Relaxed structures from a DFT study of an O vacancy near the interface of amorphous Al2O3 on amorphous In3GaZn2O8

They can include metastable forms and reference structures, such as a clean host or a free molecule. Learned potentials proposed many of the starting structures, and made any amorphous part.

A periodic cell (Al104Ga20In60O315Zn40), relaxed in HSE06:
539
Lattice="11 11 0 -11 11 0 0 0 26.1985" pbc="T T T"
O 7.537 9.459 0.24
O 0.33 10.066 0.206
O 0.323 21.046 0.199
O -3.458 9.466 0.254
In -2.747 3.518 0.391
In -2.747 14.522 0.379
O -5.464 7.179 0.614
O 5.535 7.177 0.602
In 2.583 3.751 0.658
In 2.581 14.752 0.653
Zn -4.076 11.226 0.802
Zn 6.921 11.214 0.806
Zn -7.404 11.338 0.773
Zn 3.589 11.34 0.761
O -1.748 5.164 1.025
Ga -5.255 5.296 1.046
O -1.765 16.17 1.021
Ga -5.258 16.296 1.039
In 3.47 7.468 1.089
O 1.319 7.715 1.131
In -1.61 9.094 1.081
O -5.005 14.199 1.14
O 5.992 14.195 1.14
In 3.467 18.46 1.091
O 1.312 18.7 1.132
In -1.621 20.079 1.073
O 3.871 5.221 1.415
In 0.107 6.015 1.411
O 3.872 16.218 1.414
In 0.096 17.003 1.406
Zn 0.059 2.418 1.614
Zn 0.06 13.406 1.607
O -1.813 2.258 1.716
O -7.732 9.668 1.744
O 3.272 9.675 1.743
O -1.813 13.259 1.704
Zn -9.67 9.7 1.943
O -7.694 13.033 1.922
O 3.299 13.031 1.917
Zn 1.335 9.711 1.95
O 1.058 3.97 2.274
O 1.049 14.972 2.264
O -1.527 7.487 2.401
O -5.138 11.127 2.435
O 5.859 11.125 2.437
O -1.544 18.484 2.402
O -2.132 10.495 2.589
O 8.857 10.491 2.575
O -10.131 11.79 2.568
O 0.867 11.793 2.577
Zn -2.519 5.718 2.724
Zn -2.536 16.719 2.723
O -4.459 5.667 2.75
In -5.635 13.128 2.774
In 5.362 13.126 2.774
O -4.476 16.666 2.753
O -7.086 7.261 3.145
O 3.92 7.268 3.144
Zn 4.136 5.168 3.417
Zn 4.128 16.17 3.421
Zn -2.122 2.704 3.549
Ga -0.664 11.083 3.513
Ga 10.33 11.085 3.488
Ga -8.648 12.531 3.477
Ga 2.353 12.533 3.48
Zn -2.12 13.701 3.536
O 0.583 6.498 3.607
In -6.736 9.436 3.574
O 0.261 9.436 3.639
In 4.265 9.441 3.576
O 0.565 17.492 3.604
O 0.247 20.433 3.627
O -1.551 4.488 4.028
O -3.834 12.956 3.954
O 7.163 12.954 3.956
O -1.56 15.487 4.019
Ga -0.785 7.729 4.111
Ga -0.803 18.726 4.11
O -4.863 8.931 4.2
O 6.139 8.929 4.198
In -3.736 10.697 4.157
In 7.262 10.697 4.162
O -6.264 14.499 4.188
O 4.738 14.504 4.181
In 0.657 4.433 4.311
Zn 2.329 7.093 4.296
O -7.475 11.335 4.29
O 3.521 11.335 4.294
In 0.649 15.427 4.305
Zn 2.309 18.092 4.278
O -0.968 1.459 4.618
In -4.556 6.899 4.573
In 6.431 6.902 4.581
O -0.962 12.474 4.625
O 2.678 5.258 4.832
O 2.666 16.261 4.831
O 1.773 2.57 4.886
O 1.771 13.573 4.888
O -2.451 7.141 4.996
O -2.463 18.131 5
O -8.071 8.689 5.217
O 2.952 8.688 5.237
Zn 1.197 9.481 5.391
Zn 1.173 20.483 5.38
O -2.179 10.172 5.603
O 8.805 10.161 5.614
In -4.684 13.878 5.622
In 6.309 13.876 5.623
O -4.131 4.988 5.678
O -4.142 15.987 5.679
O -0.158 8.098 5.893
O -0.172 19.093 5.889
Zn -6.662 11.501 6.037
O -4.639 11.499 6.004
O 6.346 11.491 6.002
In -2.033 4.972 6.063
Zn 4.326 11.497 6.05
In -2.041 15.975 6.052
In 3.124 3.868 6.214
O -5.829 6.923 6.243
In 3.112 14.881 6.223
O 0.113 4.864 6.284
O 5.178 6.938 6.271
O 0.105 15.846 6.28
Zn 1.16 1.589 6.529
In -1.851 12.043 6.496
In 9.155 12.037 6.495
Zn 1.158 12.595 6.534
O -6.476 13.379 6.619
O 4.508 13.385 6.609
O -2.891 2.94 6.758
In -2.115 8.404 6.829
O -2.883 13.943 6.763
In -2.131 19.396 6.844
O -9.856 10.651 6.867
O 1.173 10.656 6.872
Zn 0.375 6.578 7.07
In -7.123 8.225 7.086
In 3.898 8.249 7.128
Zn 0.365 17.565 7.056
Zn -5.141 5.462 7.302
Zn -5.133 16.466 7.312
O -0.407 2.053 7.485
O -0.404 13.002 7.526
O -1.659 6.417 7.645
O -6.662 10.257 7.579
O 4.322 10.278 7.608
O -1.661 17.404 7.639
O 2.124 2.822 7.752
O 2.116 13.833 7.761
O 1.783 7.766 7.871
O 1.773 18.747 7.852
O 7.179 8.735 8
O -3.82 8.762 7.96
In -4.56 10.769 8.013
In 6.448 10.751 8.009
O 4.169 4.704 8.067
O 4.171 15.704 8.07
Ga 0.928 9.473 8.226
Ga 0.906 20.451 8.209
O -2.646 11.558 8.423
O 8.369 11.553 8.416
In -7.001 13.52 8.703
In 4.002 13.526 8.698
O -0.821 9.153 8.795
O -0.835 20.119 8.787
O -4.184 4.842 8.925
O 5.96 12.717 8.926
In -3.213 13.779 8.863
In 7.781 13.774 8.855
O -4.183 15.811 8.922
O -5.041 12.71 8.962
In 0.361 3.002 9.112
In 0.36 14.006 9.124
O -6.623 7.974 9.163
O 4.387 8.012 9.223
Zn -2.359 5.594 9.265
Zn -2.373 16.59 9.253
O -1.573 3.837 9.72
O -1.563 14.844 9.733
Zn 2.239 7.528 9.823
In -4.464 8.085 9.806
O -9.197 9.621 9.815
O 1.826 9.645 9.838
In -7.072 10.044 9.784
Zn 2.24 18.498 9.808
In 6.553 8.147 9.905
In 3.962 10.084 9.855
O -7.71 12.001 9.916
In 4.764 5.241 10.021
O 3.285 12.044 9.97
In 4.799 16.216 10.039
O -4.964 10.089 10.238
O 6.069 10.18 10.186
In -1.731 11.112 10.209
In 9.272 11.093 10.212
O -0.099 1.288 10.321
Ga -0.873 19.053 10.347
O 1.772 3.812 10.384
O -2.521 7.206 10.416
Ga -0.884 8.085 10.352
O -0.117 12.319 10.377
O 1.775 14.771 10.418
O -2.515 18.183 10.427
O 0.485 6.94 10.642
Zn -9.438 11.442 10.649
O 0.501 17.914 10.643
Zn 1.54 11.443 10.672
O -6.447 14.287 10.714
O 4.59 14.265 10.702
Zn 5.945 12.643 10.922
O -3.032 12.709 10.917
O 7.967 12.684 10.899
O 3.17 6.338 11.041
Zn -5.059 12.793 10.963
O 3.187 17.317 11.035
O -5.019 6.525 11.148
O 5.981 6.486 11.143
O -1.175 9.543 11.538
O -1.172 20.508 11.532
Ga 2.966 13.825 11.577
Ga -8.078 13.895 11.592
In -1.811 2.985 11.903
In 1.355 5.378 11.856
O -7.34 9.467 11.943
In -1.776 13.974 11.935
In 1.402 16.35 11.861
O 3.713 9.52 12.016
Zn -3.166 6.469 12.199
Zn -3.156 17.399 12.176
In -6.542 7.459 12.305
In 4.467 7.465 12.296
O -8.889 12.387 12.285
O 2.104 12.353 12.31
O -0.157 3.969 12.438
Zn -5.451 10.29 12.385
O -0.191 15.058 12.491
O -3.041 4.591 12.631
O -5.624 12.13 12.648
O 6.22 8.548 12.69
O 5.34 12.225 12.686
O -3.093 15.531 12.665
O -4.834 8.563 12.808
Zn 5.507 10.334 12.775
O 2.909 15.154 12.845
O 2.846 4.209 12.859
O -0.959 1.409 13.309
Ga -1.088 9.009 13.332
Ga -1.087 19.957 13.318
O -0.952 12.457 13.372
O -2.357 7.675 13.536
O -2.323 18.578 13.523
Ga 0.86 1.46 13.596
Ga 0.873 12.438 13.634
In -8.53 9.427 13.657
In 2.471 9.423 13.674
O 0.607 8.407 13.768
O 0.602 19.386 13.814
O 0.796 5.714 13.983
O 3.401 7.496 14.007
O 0.944 16.704 14.018
O 3.409 18.526 14.022
Al -0.045 4.215 14.162
Ga 5.921 13.025 14.206
O -5.487 14.623 14.193
Al -3.798 15.116 14.209
Al 0.067 15.227 14.204
Al -3.476 4.215 14.298
Ga -5.061 12.724 14.278
O 5.694 14.871 14.252
Zn 3.776 4.364 14.449
O 7.729 13.411 14.427
Zn 3.871 15.464 14.382
O -9.613 10.971 14.545
O -3.312 13.422 14.513
In 7.1 8.523 14.586
In -3.895 8.687 14.631
O 1.389 10.954 14.581
O 0.961 2.896 14.748
O 6.353 10.477 14.665
O 9.427 9.936 14.827
O -4.517 10.694 14.769
O 1.056 13.885 14.753
O -1.56 9.986 14.858
Al 0.725 7.101 14.97
Al 0.717 18.076 15.016
O -1.548 4.472 15.06
In 9.156 12.079 15.209
In -1.844 12.127 15.282
O -1.257 15.465 15.334
O -3.754 16.563 15.313
O -3.704 5.686 15.376
O 3.074 9.345 15.731
O -7.929 9.386 15.725
O -0.82 7.272 15.886
Al 3.667 7.593 15.851
Al -7.346 7.652 15.861
O -5.355 7.706 15.949
O 5.626 7.664 15.905
O 5.285 12.577 15.939
O 4.083 16.789 15.908
O -0.854 18.201 15.923
O 4.085 5.728 15.956
Al -2.019 5.952 15.961
O -5.773 12.539 16.038
Al -2.11 16.888 15.986
O 1.929 6.843 16.198
O 1.938 17.885 16.247
O 3.01 3.514 16.315
Al -1.233 8.991 16.328
Al -9.174 10.526 16.258
Al 1.856 10.507 16.283
Al 6.164 11.06 16.294
O 3.088 14.535 16.299
Al -1.25 19.949 16.305
Al -5.202 5.879 16.399
Al 1.217 2.641 16.518
Al 5.808 5.821 16.487
Al -4.776 11.125 16.458
Al 1.36 13.644 16.512
O 8.053 8.518 16.6
O -2.937 8.589 16.646
O -0.615 2.071 16.682
Al 2.392 5.186 16.731
O -0.55 13.115 16.703
Al 2.476 16.22 16.72
O 7.838 11.418 16.787
O 0.306 9.723 16.94
O -3.122 11.576 16.918
O -8.971 12.135 16.901
O 2.122 12.127 16.887
O 0.29 20.704 16.922
Al -6.459 13.856 17.007
Al 4.6 13.866 16.978
O 0.807 15.353 17.043
O 0.651 4.316 17.056
Al -0.929 14.79 17.161
O 5.758 15.203 17.235
O -5.211 15.129 17.269
Al -1.216 3.586 17.399
O -5.491 9.839 17.411
O 5.487 9.853 17.385
O -2.096 5.171 17.55
Al -4.459 8.287 17.513
Al 6.528 8.3 17.489
O -2.276 15.94 17.53
O 8.047 13.898 17.837
O 3.838 7.749 17.865
O -7.129 7.768 17.875
O -4.419 17.531 17.936
O -4.355 6.43 17.965
Al -3.719 4.473 18.122
O -8.409 10.26 18.227
O 2.593 10.252 18.227
Al -3.702 14.933 18.246
Al 4.087 9.398 18.342
Al 7.919 12.239 18.345
Al -6.907 9.422 18.358
O 2.538 5.312 18.478
Al -3.171 12.422 18.489
O -6.839 13.048 18.507
O 4.222 13.044 18.469
O 2.627 16.323 18.478
Al 0.832 9.635 18.679
Al -8.485 12.131 18.736
Al 2.552 12.133 18.727
Al 0.831 20.625 18.665
O 1.414 2.585 18.824
O 1.455 13.603 18.786
Al 2.699 6.976 18.964
O -0.845 14.501 19.042
Al 2.723 17.992 18.961
Al 1.09 4.384 19.097
Al 1.191 15.396 19.102
O 1.318 19 19.145
O -0.807 3.51 19.197
O 1.314 8.013 19.169
O -4.602 11.561 19.192
O 6.473 11.629 19.168
O -4.204 8.549 19.273
O 6.833 8.585 19.254
O -0.854 9.127 19.279
O -0.849 20.103 19.27
O -1.701 11.942 19.402
O 9.329 11.894 19.362
O 0.049 16.736 19.395
Al -0.124 1.867 19.55
O 0.03 5.775 19.461
O 0.783 11.248 19.518
Al -0.139 12.891 19.464
O -10.217 11.219 19.555
Al -3.811 17.79 19.617
Al -3.8 6.828 19.706
O -3.512 4.775 19.877
Al -0.352 7.466 19.914
O -3.539 15.73 19.868
Al -1.583 16.018 19.876
O -2.081 17.784 19.918
Al -0.348 18.429 19.868
Al -1.575 5.066 19.958
O -2.087 6.835 20.036
Al -5.963 12.552 20.001
Al 5.078 12.565 19.977
O 4.52 9.386 20.134
O -6.492 9.382 20.157
Al -1.555 10.395 20.25
Al -4.651 10.013 20.303
Al 6.375 10.018 20.287
Al 9.469 10.362 20.259
O -7.69 11.886 20.438
O 3.345 11.904 20.407
O 3.421 6.805 20.561
O 3.413 17.817 20.571
O 1.817 4.338 20.918
O -5.088 6.417 20.881
O 5.929 6.421 20.854
O 1.843 15.341 20.904
O -5.131 13.856 20.99
O 5.898 13.869 20.977
O -3.054 10.237 21.072
O 7.963 10.251 21.075
O 0.432 12.945 21.221
O 0.43 1.913 21.286
Al -6.188 7.798 21.306
Al 4.826 7.795 21.287
Al -4.874 15.666 21.308
Al 6.121 15.667 21.331
Al 0.929 11.23 21.426
O -5.464 11.392 21.426
O 5.561 11.399 21.387
O 2.048 9.857 21.532
Al -7.233 10.487 21.505
Al 3.775 10.494 21.477
Al -10.053 11.199 21.454
O -1.183 4.659 21.638
O 0.129 7.458 21.628
O -8.95 9.822 21.552
O -1.185 15.641 21.578
O 0.127 18.423 21.586
Al 2.924 5.524 21.656
O -0.608 10.442 21.717
O 10.403 10.418 21.731
Al 2.933 16.53 21.663
O -4.857 8.819 21.982
O 6.146 8.829 21.97
Al 1.349 3.117 22.097
Al 1.349 14.115 22.075
O 4.335 4.6 22.227
O 4.344 15.601 22.229
Al -4.521 12.712 22.311
Al 6.491 12.712 22.302
Al 1.676 8.185 22.381
Al 1.666 19.16 22.379
Al 0.088 5.78 22.523
Al 0.073 16.765 22.485
O -7.401 8.291 22.59
O 3.602 8.313 22.568
Al -3.468 9.605 22.657
Al 7.534 9.606 22.652
O -2.86 13.311 22.69
O 8.147 13.315 22.698
O -3.84 4.874 22.841
O 1.862 6.336 22.807
O -3.843 15.868 22.826
O 1.848 17.318 22.803
Al -2.198 4.119 22.987
O -8.271 13.427 23.026
O 2.734 13.44 23.009
Al -2.194 15.125 22.955
O 0.613 4.068 23.339
O -7.058 10.921 23.314
O 3.957 10.939 23.283
O 0.595 15.058 23.312
Al -0.575 10.021 23.407
O -10.01 11.41 23.442
O 0.985 11.453 23.407
Al -0.572 21.01 23.424
O -2.046 8.921 23.459
Al -6.883 14.409 23.519
Al 4.122 14.409 23.52
O -2.05 19.916 23.461
O -3.987 11.101 23.579
O 7.014 11.107 23.57
O -5.446 13.388 23.701
O 5.561 13.391 23.692
O -1.238 16.899 23.712
O -1.213 5.912 23.76
O 0.701 19.794 23.849
O 0.72 8.838 23.854
Al -8.384 11.868 23.891
Al 2.618 11.873 23.86
O -6.026 6.46 24.095
O 4.978 6.471 24.073
Al -4.481 5.779 24.242
Al -6.892 7.926 24.217
Al 4.104 7.931 24.198
Al -2.487 12.51 24.249
Al -4.486 16.772 24.225
Al -5.613 10.82 24.343
Al 5.385 10.822 24.333
Al 8.505 12.498 24.254
Al -1.788 7.404 24.406
Al -1.791 18.388 24.392
O -1.679 3.377 24.606
O -1.192 11.329 24.552
O 9.801 11.324 24.56
O -1.677 14.374 24.59
O -3.481 7.136 24.835
O -5.652 9.117 24.821
O 5.346 9.119 24.806
O -3.483 18.125 24.826
Al 0.055 3.832 24.969
Al 0.06 14.821 24.951
O 2.783 8.058 25.341
Al 0.505 11.593 25.342
O -7.011 14.392 25.305
O 3.991 14.387 25.303
O 2.779 19.051 25.348
Al 0.499 0.591 25.359
O 2.323 11.602 25.533
O -4.42 4.637 25.592
Al 0.983 8.418 25.614
O -8.684 11.615 25.566
O -3.559 12.796 25.647
Al -5.335 13.586 25.595
Al 5.667 13.579 25.596
O -4.431 15.632 25.58
Al 0.975 19.395 25.612
O 7.439 12.792 25.652
O -0.774 7.787 25.787
Al -4.492 8.221 25.819
Al 6.504 8.215 25.801
O -5.83 11.765 25.836
O 5.168 11.761 25.829
O 0.43 13.308 25.846
O -0.781 18.759 25.783
O 0.417 2.309 25.854
O 1.01 4.919 25.98
O 1.004 15.915 25.965
